Relaxed structures from a DFT study of these cases:
- the reaction C4H9S* + H2O → BuSH + OH* at a full inhibitor layer of butanethiol (bound by BuSH + OH* → C4H9S* + H2O; 2.7 per nm²) on amorphous TiO2 with 4.1 OH per nm²
- H2O adsorbed on a full inhibitor layer of butanethiol (bound by BuSH + OH* → C4H9S* + H2O; 2.7 per nm²) on amorphous TiO2 with 4.1 OH per nm²

They can include metastable forms and reference structures, such as a clean host or a free molecule. Learned potentials proposed many of the starting structures, and made any amorphous part.

A slab (C16H40O72S4Ti36), relaxed in r2SCAN+rVV10 with the first 47 atoms held:
168
Lattice="13 0 0 -6.5 11.2583 0 0 0 32.5" pbc="T T F"
O 7.145 3.862 6
O -3.152 5.491 6.403
O 4.19 3.112 6.476
O 3.922 0.177 6.751
Ti 8.773 4.061 6.781
O -2.293 8.465 6.923
O 9.6 2.466 7.042
Ti 5.65 3.967 7.07
Ti -2.344 6.75 7.476
Ti 3.905 1.723 7.724
O 5.365 5.664 7.66
Ti -2.189 10.043 7.885
O -0.652 6.258 7.987
Ti 9.406 1.253 8.396
O 8.118 4.448 8.43
O 4.618 8.38 8.356
O 4.009 11.092 8.418
O 5.609 2.754 8.466
O 7.615 0.843 8.588
O 2.293 1.978 8.579
O -0.467 9.516 8.633
O -3.709 9.711 8.83
Ti 5.281 6.845 9.042
O 4.681 0.531 9.054
O -3.212 6.684 9.059
O 7.301 7.459 9.077
O 1.489 4.777 9.332
O 6.505 10.214 9.358
Ti 4.756 9.804 9.48
Ti 6.247 1.338 9.596
Ti 8.244 5.801 9.605
Ti 0.101 5.889 9.558
Ti -5.105 9.102 9.731
O 9.809 2.031 9.945
O 3.756 6.204 9.909
Ti 1.299 1.832 10.098
Ti 0.307 9.35 10.187
O 2.165 9.78 10.227
O -0.526 1.768 10.281
O 6.402 5.481 10.282
O 0.693 7.411 10.531
Ti 2.87 4.807 10.566
O -1.097 5.112 10.661
O 4.293 3.589 10.766
O 5.373 8.192 10.752
O -0.17 11.157 10.923
O 1.778 0.325 10.963
O 6.781 2.585 11.11
Ti 10.989 1.416 11.198
O 8.908 5.045 11.156
O 4.392 10.721 11.249
O 1.799 3.089 11.333
O -1.343 8.963 11.349
O -4.434 8.733 11.433
Ti 5.791 4.27 11.454
Ti -2.444 4.933 11.837
Ti 2.69 10.115 11.932
O 1.955 5.515 12.102
O 8.832 0.705 12.21
O 10.692 3.043 12.163
O 4.639 5.634 12.304
Ti 1.545 7.312 12.262
O 3.157 8.176 12.324
Ti -2.877 8.551 12.29
Ti 5.092 7.549 12.384
O 0.973 9.332 12.438
O -2.424 6.756 12.507
Ti 2.207 0.084 12.728
Ti 7.48 1.804 12.673
Ti -0.71 10.338 12.735
O -2.682 10.505 12.801
O 6.803 6.96 13.001
O 11.923 1.186 13.069
Ti 1.87 3.405 13.205
O 6.178 3.97 13.382
O 5.562 9.03 13.442
O 6.281 0.724 13.475
O 2.289 1.663 13.54
O -5.51 10.377 13.671
O -2.147 4.75 13.782
O 0.525 6.95 13.809
Ti -1.461 2.969 13.891
O 0.272 3.598 13.976
O -3.727 8.188 14.038
Ti 7.346 8.335 14.014
Ti 5.524 10.856 13.988
O 8.265 2.718 14.097
Ti 4.681 5.071 14.127
H 0.451 6.014 14.057
O -0.917 9.27 14.216
O 3.644 10.537 14.167
O 3.175 4.113 14.259
Ti -2.87 6.435 14.4
O 4.25 6.851 14.478
H 7.227 0.333 14.882
Ti 7.367 4.314 15.02
O 8.574 5.61 14.964
O 10.643 2.452 15.363
O 7.993 0.37 15.493
O -1.629 6.882 15.541
Ti -0.172 8.142 15.457
H 4.453 2.228 15.598
O 5.841 5.17 15.617
O 1.523 8.92 15.6
O 6.791 7.966 15.676
Ti 8.929 2.014 15.816
Ti 2.866 10.053 15.766
H 2.054 1.666 15.876
H -4.801 10.381 15.879
Ti 5.058 7.384 16.043
S 12.613 0.319 16.097
H -2.605 11.135 16.102
O 0.919 6.361 16.385
O 4.158 8.889 16.387
O 7.937 3.316 16.501
C 4.594 1.842 16.612
H 1.855 6.452 16.639
C -5.206 11.069 16.619
H 5.641 1.552 16.725
C 3.672 0.652 16.847
C 2.195 1.035 16.754
H -3.053 8.59 16.88
H 0.459 6.035 17.167
H 4.396 2.659 17.311
H 1.895 1.631 17.621
H 8.373 6.811 17.551
S -0.772 8.981 17.552
H -5.321 10.522 17.557
S 9.702 0.475 17.663
H 3.887 0.2 17.82
C -2.524 8.531 17.833
H 7.281 0.305 17.857
S 4.247 6.191 17.892
H -2.195 6.409 17.884
C -2.719 7.166 18.475
H 3.047 8.199 18.478
H -2.932 9.311 18.482
C 8.092 0.488 18.564
C 8.801 6.802 18.56
H 6.164 8.368 18.586
H 9.079 4.655 18.658
H 5.074 9.73 18.773
H 7.979 1.499 18.964
C 3.546 7.422 19.059
H 8.272 7.579 19.122
H 7.497 5.194 19.213
C 8.56 5.445 19.207
H 1.597 9.712 19.235
C 5.595 8.943 19.327
H -2.269 7.164 19.474
H 2.789 6.882 19.632
C 1.558 10.713 19.676
H -5.7 10.195 19.848
H -0.575 10.864 19.835
C 4.577 8.032 19.999
H 8.921 5.431 20.239
C 6.555 9.562 20.335
H 2.44 10.817 20.317
H 5.095 7.23 20.537
C 0.287 10.838 20.51
H 4.027 8.61 20.754
H 0.063 8.735 20.949
H 7.089 8.792 20.898
H 6.795 0.535 21.046
H 6.017 10.183 21.055
C 0.132 9.683 21.489
H -0.768 9.789 22.097
H 0.987 9.621 22.166

A slab (C16H40O72S4Ti36), relaxed in r2SCAN+rVV10 with the first 47 atoms held:
168
Lattice="13 0 0 -6.5 11.2583 0 0 0 32.5" pbc="T T F"
O 7.145 3.862 6
O -3.152 5.491 6.403
O 4.19 3.112 6.476
O 3.922 0.177 6.751
Ti 8.773 4.061 6.781
O -2.293 8.465 6.923
O 9.6 2.466 7.042
Ti 5.65 3.967 7.07
Ti -2.344 6.75 7.476
Ti 3.905 1.723 7.724
O 5.365 5.664 7.66
Ti -2.189 10.043 7.885
O -0.652 6.258 7.987
Ti 9.406 1.253 8.396
O 8.118 4.448 8.43
O 4.618 8.38 8.356
O 4.009 11.092 8.418
O 5.609 2.754 8.466
O 7.615 0.843 8.588
O 2.293 1.978 8.579
O -0.467 9.516 8.633
O -3.709 9.711 8.83
Ti 5.281 6.845 9.042
O 4.681 0.531 9.054
O -3.212 6.684 9.059
O 7.301 7.459 9.077
O 1.489 4.777 9.332
O 6.505 10.214 9.358
Ti 4.756 9.804 9.48
Ti 6.247 1.338 9.596
Ti 8.244 5.801 9.605
Ti 0.101 5.889 9.558
Ti -5.105 9.102 9.731
O 9.809 2.031 9.945
O 3.756 6.204 9.909
Ti 1.299 1.832 10.098
Ti 0.307 9.35 10.187
O 2.165 9.78 10.227
O -0.526 1.768 10.281
O 6.402 5.481 10.282
O 0.693 7.411 10.531
Ti 2.87 4.807 10.566
O -1.097 5.112 10.661
O 4.293 3.589 10.766
O 5.373 8.192 10.752
O -0.17 11.157 10.923
O 1.778 0.325 10.963
O 6.782 2.582 11.105
Ti 10.99 1.415 11.199
O 8.907 5.043 11.155
O 1.803 3.081 11.344
O -1.346 8.965 11.339
O 4.393 10.719 11.252
O -4.434 8.732 11.432
Ti 5.792 4.27 11.454
Ti -2.444 4.931 11.835
Ti 2.688 10.109 11.928
O 1.958 5.519 12.102
O 8.834 0.696 12.218
O 10.693 3.043 12.163
O 4.64 5.637 12.31
Ti 1.541 7.31 12.266
O 3.154 8.177 12.335
Ti -2.875 8.553 12.288
Ti 5.089 7.551 12.384
O 0.97 9.334 12.435
O -2.428 6.757 12.5
Ti 2.203 0.086 12.728
Ti 7.481 1.799 12.67
Ti -0.715 10.343 12.724
O -2.684 10.513 12.793
O 6.798 6.962 13.003
O 11.919 1.187 13.069
Ti 1.878 3.389 13.22
O 6.189 3.967 13.371
O 5.55 9.028 13.445
O 6.281 0.723 13.476
O 2.272 1.648 13.576
O -5.517 10.371 13.655
O -2.14 4.754 13.776
O 0.514 6.953 13.805
Ti -1.455 2.97 13.891
O 0.278 3.602 13.983
O -3.728 8.19 14.034
Ti 7.345 8.343 14.008
Ti 5.522 10.856 13.994
O 8.274 2.707 14.088
Ti 4.687 5.075 14.133
H 0.438 6.017 14.052
O -0.938 9.254 14.188
O 3.658 10.538 14.227
O 3.19 4.098 14.266
Ti -2.873 6.435 14.394
O 4.244 6.84 14.517
H 7.23 0.321 14.887
Ti 7.378 4.305 15.007
O 8.577 5.611 14.958
O 10.647 2.466 15.364
O 7.994 0.361 15.498
O -1.642 6.881 15.548
Ti -0.205 8.155 15.455
O 5.859 5.147 15.608
O 1.501 8.915 15.626
O 6.792 7.994 15.674
H -4.646 10.701 15.733
Ti 8.937 2.005 15.811
Ti 2.852 10.041 15.808
S 12.636 0.321 16.092
H 3.982 0.591 16.11
H 1.914 1.979 16.146
Ti 5.075 7.406 16.069
O 0.877 6.37 16.379
O 7.942 3.305 16.491
O 4.134 8.876 16.463
H 4.131 3.072 16.611
H 1.802 6.519 16.628
C -5.136 11.206 16.566
H -3.129 8.636 16.773
C 2.099 1.234 16.925
C 3.605 1.016 17.049
H 0.438 6.017 17.162
H 5.423 2.163 17.401
C 4.341 2.31 17.365
H -5.181 10.508 17.405
H 8.29 6.85 17.478
S -0.868 9.062 17.498
S 9.69 0.486 17.679
C -2.629 8.617 17.744
H 3.817 0.27 17.822
H 7.259 0.489 17.803
H 1.696 1.644 17.857
H -2.282 6.504 17.897
S 4.593 6.173 17.978
H 4.033 2.721 18.33
H -3.055 9.422 18.348
C -2.834 7.279 18.437
C 8.06 0.601 18.537
C 8.692 6.886 18.496
H 1.933 7.639 18.57
H 9.03 4.754 18.659
H 8.011 1.613 18.948
H 2.143 5.163 18.857
H 8.122 7.665 19.018
H 4.234 8.328 19.02
H 7.424 5.262 19.175
C 8.479 5.542 19.179
H -0.144 6.317 19.185
H 1.409 9.823 19.167
C 3.941 7.307 19.265
C 2.435 7.212 19.448
H -2.414 7.325 19.448
C 1.408 10.815 19.627
C 1.906 5.807 19.71
H -0.715 11.109 19.673
C 0.407 5.803 19.979
H 0.009 4.79 20.067
H 8.826 5.566 20.216
H 4.454 7.017 20.186
H 2.158 7.861 20.288
H 2.261 10.854 20.313
C 0.104 11.01 20.394
H 2.44 5.371 20.562
H -0.296 8.922 20.763
H 0.171 6.337 20.903
H 6.645 0.694 20.952
C -0.187 9.848 21.333
H -1.108 10.007 21.896
H 0.624 9.707 22.052

A slab (C16H38O71S4Ti36), relaxed in r2SCAN+rVV10 with the first 47 atoms held:
165
Lattice="13 0 0 -6.5 11.2583 0 0 0 32.5" pbc="T T F"
O 7.145 3.862 6
O -3.152 5.491 6.403
O 4.19 3.112 6.476
O 3.922 0.177 6.751
Ti 8.773 4.061 6.781
O -2.293 8.465 6.923
O 9.6 2.466 7.042
Ti 5.65 3.967 7.07
Ti -2.344 6.75 7.476
Ti 3.905 1.723 7.724
O 5.365 5.664 7.66
Ti -2.189 10.043 7.885
O -0.652 6.258 7.987
Ti 9.406 1.253 8.396
O 8.118 4.448 8.43
O 4.618 8.38 8.356
O 4.009 11.092 8.418
O 5.609 2.754 8.466
O 7.615 0.843 8.588
O 2.293 1.978 8.579
O -0.467 9.516 8.633
O -3.709 9.711 8.83
Ti 5.281 6.845 9.042
O 4.681 0.531 9.054
O -3.212 6.684 9.059
O 7.301 7.459 9.077
O 1.489 4.777 9.332
O 6.505 10.214 9.358
Ti 4.756 9.804 9.48
Ti 6.247 1.338 9.596
Ti 8.244 5.801 9.605
Ti 0.101 5.889 9.558
Ti -5.105 9.102 9.731
O 9.809 2.031 9.945
O 3.756 6.204 9.909
Ti 1.299 1.832 10.098
Ti 0.307 9.35 10.187
O 2.165 9.78 10.227
O -0.526 1.768 10.281
O 6.402 5.481 10.282
O 0.693 7.411 10.531
Ti 2.87 4.807 10.566
O -1.097 5.112 10.661
O 4.293 3.589 10.766
O 5.373 8.192 10.752
O -0.17 11.157 10.923
O 1.778 0.325 10.963
O 6.788 2.577 11.091
Ti 10.99 1.416 11.199
O 8.908 5.049 11.16
O 1.806 3.083 11.339
O -1.354 8.974 11.314
O 4.384 10.72 11.254
Ti 5.799 4.263 11.449
O -4.413 8.73 11.429
Ti -2.443 4.933 11.836
Ti 2.68 10.119 11.936
O 1.948 5.524 12.097
O 8.812 0.701 12.212
O 10.691 3.042 12.162
O 4.65 5.622 12.313
Ti 1.536 7.311 12.288
O 3.14 8.167 12.336
Ti -2.86 8.566 12.302
Ti 5.091 7.539 12.384
O 0.952 9.347 12.445
O -2.407 6.764 12.506
Ti 2.181 0.091 12.729
Ti 7.482 1.833 12.683
Ti -0.731 10.404 12.663
O -2.69 10.559 12.741
O 6.805 6.96 12.992
O 11.909 1.178 13.072
Ti 1.877 3.396 13.214
O 6.228 3.939 13.35
O 6.274 0.745 13.47
O 5.54 9.013 13.452
O 2.247 1.652 13.574
O -5.529 10.356 13.655
O -2.139 4.752 13.774
Ti -1.458 2.964 13.893
O 0.587 6.935 13.901
O 0.269 3.612 13.96
H 0.324 6.007 14.013
O -3.729 8.186 14.042
Ti 7.34 8.33 14.017
Ti 5.51 10.843 13.993
O 8.309 2.693 14.102
Ti 4.709 5.055 14.135
O -1.059 9.271 14.112
O 3.63 10.519 14.198
O 3.201 4.087 14.251
Ti -2.852 6.438 14.395
O 4.265 6.808 14.512
H 7.218 0.34 14.909
Ti 7.424 4.292 15.006
O 8.611 5.615 14.971
O 10.665 2.452 15.374
Ti -0.281 8.256 15.359
O 7.979 0.358 15.523
O -1.56 6.857 15.51
O 5.911 5.12 15.584
O 1.449 8.9 15.585
O 6.779 7.97 15.677
Ti 8.958 1.987 15.841
Ti 2.826 10.012 15.777
H -4.709 10.535 15.794
H 1.993 1.836 16.043
H 3.938 0.204 16.075
S 12.634 0.314 16.081
H 4.328 2.685 16.114
Ti 5.062 7.384 16.088
H 0.282 4.832 16.314
O 4.086 8.842 16.438
O 7.978 3.299 16.504
C -5.165 11.126 16.588
H -3.165 8.587 16.75
C 3.648 0.81 16.943
C 2.157 1.125 16.856
H 5.572 1.813 17.024
C 4.508 2.063 16.995
H 1.9 6.713 16.961
H 0.137 3.407 17.336
C 0.298 4.487 17.351
S -0.902 9.083 17.434
H 2.445 4.357 17.521
H 8.315 6.774 17.516
H -5.256 10.491 17.471
S 9.74 0.433 17.652
C -2.642 8.581 17.709
H 3.851 0.188 17.82
H 1.813 1.612 17.774
H -2.227 6.483 17.835
H 7.318 0.374 17.919
H 4.29 2.676 17.872
H -0.552 4.947 17.86
C 1.612 4.862 18.023
S 4.636 6.124 17.98
C 1.853 6.366 18.003
H -3.084 9.37 18.323
C -2.781 7.235 18.401
C 8.758 6.806 18.517
H 0.996 6.88 18.46
C 8.165 0.388 18.608
H 9.157 4.681 18.634
C 3.114 6.825 18.724
H 3.198 7.911 18.722
H 1.553 9.53 18.925
H 1.616 4.51 19.061
H 8.191 7.561 19.074
H 8.136 1.323 19.172
H 7.561 5.141 19.227
C 8.608 5.447 19.188
H -2.321 7.288 19.394
C 1.614 10.441 19.531
H 3.107 6.483 19.762
H -0.491 10.679 19.868
H 2.538 10.375 20.115
H 8.997 5.468 20.209
C 0.409 10.498 20.464
H 0.089 8.365 20.578
H 7.016 0.092 21.143
C 0.246 9.208 21.255
H 1.137 8.997 21.852
H -0.607 9.258 21.933

A slab (C16H38O71S4Ti36), relaxed in r2SCAN+rVV10 with the first 47 atoms held:
165
Lattice="13 0 0 -6.5 11.2583 0 0 0 32.5" pbc="T T F"
O 7.145 3.862 6
O -3.152 5.491 6.403
O 4.19 3.112 6.476
O 3.922 0.177 6.751
Ti 8.773 4.061 6.781
O -2.293 8.465 6.923
O 9.6 2.466 7.042
Ti 5.65 3.967 7.07
Ti -2.344 6.75 7.476
Ti 3.905 1.723 7.724
O 5.365 5.664 7.66
Ti -2.189 10.043 7.885
O -0.652 6.258 7.987
Ti 9.406 1.253 8.396
O 8.118 4.448 8.43
O 4.618 8.38 8.356
O 4.009 11.092 8.418
O 5.609 2.754 8.466
O 7.615 0.843 8.588
O 2.293 1.978 8.579
O -0.467 9.516 8.633
O -3.709 9.711 8.83
Ti 5.281 6.845 9.042
O 4.681 0.531 9.054
O -3.212 6.684 9.059
O 7.301 7.459 9.077
O 1.489 4.777 9.332
O 6.505 10.214 9.358
Ti 4.756 9.804 9.48
Ti 6.247 1.338 9.596
Ti 8.244 5.801 9.605
Ti 0.101 5.889 9.558
Ti -5.105 9.102 9.731
O 9.809 2.031 9.945
O 3.756 6.204 9.909
Ti 1.299 1.832 10.098
Ti 0.307 9.35 10.187
O 2.165 9.78 10.227
O -0.526 1.768 10.281
O 6.402 5.481 10.282
O 0.693 7.411 10.531
Ti 2.87 4.807 10.566
O -1.097 5.112 10.661
O 4.293 3.589 10.766
O 5.373 8.192 10.752
O -0.17 11.157 10.923
O 1.778 0.325 10.963
O 6.788 2.577 11.093
Ti 10.99 1.417 11.199
O 8.908 5.049 11.16
O 1.803 3.088 11.332
O -1.353 8.972 11.316
O 4.384 10.721 11.253
Ti 5.798 4.263 11.45
O -4.414 8.732 11.43
Ti -2.442 4.933 11.836
Ti 2.682 10.12 11.935
O 1.947 5.521 12.099
O 8.813 0.701 12.214
O 10.692 3.042 12.163
O 4.652 5.623 12.313
Ti 1.537 7.312 12.287
O 3.141 8.168 12.336
Ti -2.86 8.566 12.301
Ti 5.095 7.54 12.386
O 0.953 9.346 12.446
O -2.407 6.764 12.507
Ti 2.185 0.093 12.729
Ti 7.482 1.833 12.684
Ti -0.729 10.403 12.666
O -2.687 10.558 12.742
O 6.808 6.963 12.992
O 11.911 1.178 13.075
Ti 1.877 3.41 13.207
O 6.224 3.939 13.353
O 5.547 9.02 13.447
O 6.276 0.744 13.471
O 2.261 1.664 13.553
O -5.521 10.364 13.667
O -2.136 4.753 13.775
Ti -1.457 2.965 13.893
O 0.587 6.934 13.899
O 0.271 3.611 13.961
H 0.322 6.006 14.009
O -3.726 8.187 14.043
Ti 7.343 8.333 14.018
Ti 5.515 10.846 13.999
O 8.308 2.694 14.103
Ti 4.709 5.057 14.136
O -1.054 9.276 14.119
O 3.634 10.518 14.2
O 3.194 4.1 14.252
Ti -2.85 6.439 14.396
O 4.272 6.815 14.503
H 7.221 0.339 14.914
Ti 7.424 4.292 15.008
O 8.613 5.613 14.971
O 10.666 2.452 15.375
Ti -0.274 8.254 15.359
O 7.983 0.357 15.527
O -1.557 6.858 15.51
H 4.453 2.337 15.649
O 5.912 5.126 15.584
O 1.459 8.897 15.58
O 6.779 7.97 15.676
Ti 8.96 1.987 15.844
Ti 2.832 10.011 15.779
H -4.751 10.447 15.85
H 2.037 1.75 15.921
S 12.632 0.316 16.091
Ti 5.06 7.38 16.086
H -2.592 11.233 16.093
H 0.132 4.837 16.369
O 4.089 8.839 16.442
O 7.979 3.301 16.505
C -5.175 11.106 16.606
C 4.591 1.929 16.655
C 2.195 1.09 16.777
H 5.64 1.643 16.766
H -3.142 8.588 16.757
C 3.678 0.728 16.857
H 1.833 6.687 16.949
H 0.118 3.345 17.303
H 4.389 2.731 17.369
H 2.401 4.335 17.405
C 0.244 4.427 17.377
S -0.876 9.075 17.441
H 8.333 6.783 17.517
H -5.276 10.534 17.531
S 9.745 0.437 17.654
H 1.886 1.649 17.666
C -2.619 8.584 17.716
H 3.898 0.253 17.818
H -2.209 6.484 17.847
H 7.323 0.373 17.936
H -0.579 4.821 17.979
C 1.593 4.808 17.972
S 4.594 6.093 17.952
C 1.807 6.317 17.984
H -3.058 9.377 18.327
C -2.764 7.239 18.41
H 0.949 6.805 18.464
C 8.773 6.814 18.52
C 8.176 0.384 18.619
H 9.159 4.687 18.637
C 3.069 6.784 18.698
H 3.144 7.871 18.698
H 1.572 9.525 18.921
H 1.67 4.425 18.997
H 8.207 7.572 19.075
H 8.15 1.316 19.189
H 7.566 5.156 19.231
C 8.615 5.457 19.191
H -2.309 7.292 19.405
C 1.635 10.431 19.534
H 3.067 6.442 19.737
H -0.468 10.658 19.892
H 2.564 10.363 20.109
H 9.005 5.474 20.212
C 0.438 10.475 20.478
H 0.13 8.339 20.575
H 7.047 0.063 21.164
C 0.288 9.177 21.259
H 1.184 8.965 21.847
H -0.56 9.216 21.944

A slab (C12H30O72S3Ti36), relaxed in r2SCAN+rVV10 with the first 47 atoms held:
153
Lattice="13 0 0 -6.5 11.2583 0 0 0 32.5" pbc="T T F"
O 7.145 3.862 6
O -3.152 5.491 6.403
O 4.19 3.112 6.476
O 3.922 0.177 6.751
Ti 8.773 4.061 6.781
O -2.293 8.465 6.923
O 9.6 2.466 7.042
Ti 5.65 3.967 7.07
Ti -2.344 6.75 7.476
Ti 3.905 1.723 7.724
O 5.365 5.664 7.66
Ti -2.189 10.043 7.885
O -0.652 6.258 7.987
Ti 9.406 1.253 8.396
O 8.118 4.448 8.43
O 4.618 8.38 8.356
O 4.009 11.092 8.418
O 5.609 2.754 8.466
O 7.615 0.843 8.588
O 2.293 1.978 8.579
O -0.467 9.516 8.633
O -3.709 9.711 8.83
Ti 5.281 6.845 9.042
O 4.681 0.531 9.054
O -3.212 6.684 9.059
O 7.301 7.459 9.077
O 1.489 4.777 9.332
O 6.505 10.214 9.358
Ti 4.756 9.804 9.48
Ti 6.247 1.338 9.596
Ti 8.244 5.801 9.605
Ti 0.101 5.889 9.558
Ti -5.105 9.102 9.731
O 9.809 2.031 9.945
O 3.756 6.204 9.909
Ti 1.299 1.832 10.098
Ti 0.307 9.35 10.187
O 2.165 9.78 10.227
O -0.526 1.768 10.281
O 6.402 5.481 10.282
O 0.693 7.411 10.531
Ti 2.87 4.807 10.566
O -1.097 5.112 10.661
O 4.293 3.589 10.766
O 5.373 8.192 10.752
O -0.17 11.157 10.923
O 1.778 0.325 10.963
O 6.785 2.579 11.083
Ti 10.99 1.413 11.197
O 8.906 5.041 11.156
O 1.8 3.09 11.332
O -1.345 8.966 11.331
O 4.384 10.717 11.254
Ti 5.8 4.267 11.449
O -4.421 8.727 11.429
Ti -2.447 4.928 11.833
Ti 2.68 10.126 11.94
O 1.954 5.517 12.102
O 8.806 0.702 12.201
O 10.695 3.039 12.158
O 4.665 5.625 12.339
Ti 1.539 7.311 12.285
Ti -2.866 8.559 12.293
Ti 5.099 7.536 12.384
O 3.145 8.157 12.359
O 0.956 9.342 12.447
O -2.419 6.757 12.506
Ti 2.19 0.098 12.726
Ti 7.477 1.84 12.678
Ti -0.728 10.4 12.675
O -2.686 10.545 12.748
O 6.819 6.976 12.981
O 11.915 1.178 13.068
Ti 1.879 3.421 13.205
O 6.272 3.94 13.331
O 6.271 0.757 13.462
O 2.258 1.671 13.546
O 5.536 9.016 13.46
O -5.527 10.367 13.645
O -2.164 4.742 13.775
Ti -1.449 2.963 13.887
O 0.567 6.924 13.881
O 0.273 3.63 13.962
H 0.294 5.998 13.987
O -3.717 8.196 14.038
Ti 7.353 8.35 13.998
Ti 5.505 10.848 13.998
O 8.318 2.658 14.119
O 3.214 4.093 14.242
Ti 4.741 5.029 14.167
O -1.017 9.325 14.17
O 3.616 10.533 14.183
Ti -2.873 6.43 14.396
O 4.354 6.775 14.606
H 7.215 0.336 14.919
Ti 7.449 4.239 15.014
O 8.576 5.622 14.977
O 10.691 2.428 15.367
Ti -0.254 8.234 15.361
O 7.963 0.34 15.549
O -1.568 6.854 15.489
H 4.508 2.205 15.623
O 1.492 8.841 15.571
O 5.88 4.882 15.651
O 6.817 8.01 15.669
Ti 2.813 10.018 15.766
H 2.108 1.667 15.877
Ti 8.991 1.956 15.856
H -4.761 10.388 15.858
S 12.656 0.332 16.072
Ti 5.102 7.491 16.148
H -2.561 11.123 16.152
O 8.048 3.283 16.526
O 4.124 8.949 16.459
C 4.627 1.835 16.646
C -5.17 11.07 16.601
C 2.229 1.034 16.757
H 5.673 1.556 16.79
H -3.074 8.572 16.807
C 3.703 0.649 16.882
H 4.406 2.663 17.324
S -0.79 8.955 17.495
H -5.294 10.515 17.534
H 1.911 1.629 17.618
H 5.373 5.642 17.628
H 8.304 6.845 17.564
S 9.755 0.431 17.656
O 5.018 6.539 17.681
C -2.55 8.525 17.764
H 3.901 0.212 17.865
H -2.253 6.399 17.851
H 7.342 0.284 17.955
C -2.756 7.176 18.433
H -2.954 9.323 18.393
C 8.196 0.347 18.633
C 8.759 6.845 18.561
H 8.974 4.69 18.66
H 1.705 9.49 19.001
H 8.252 7.637 19.125
H 8.135 1.292 19.179
C 8.52 5.5 19.235
H 7.453 5.286 19.325
H -2.284 7.185 19.422
C 1.711 10.418 19.582
H -0.403 10.567 19.918
H 8.948 5.483 20.24
H 2.637 10.417 20.166
C 0.505 10.44 20.516
H 0.278 8.298 20.683
H 7.074 0.054 21.175
C 0.399 9.164 21.338
H 1.299 9.005 21.937
H -0.453 9.196 22.019
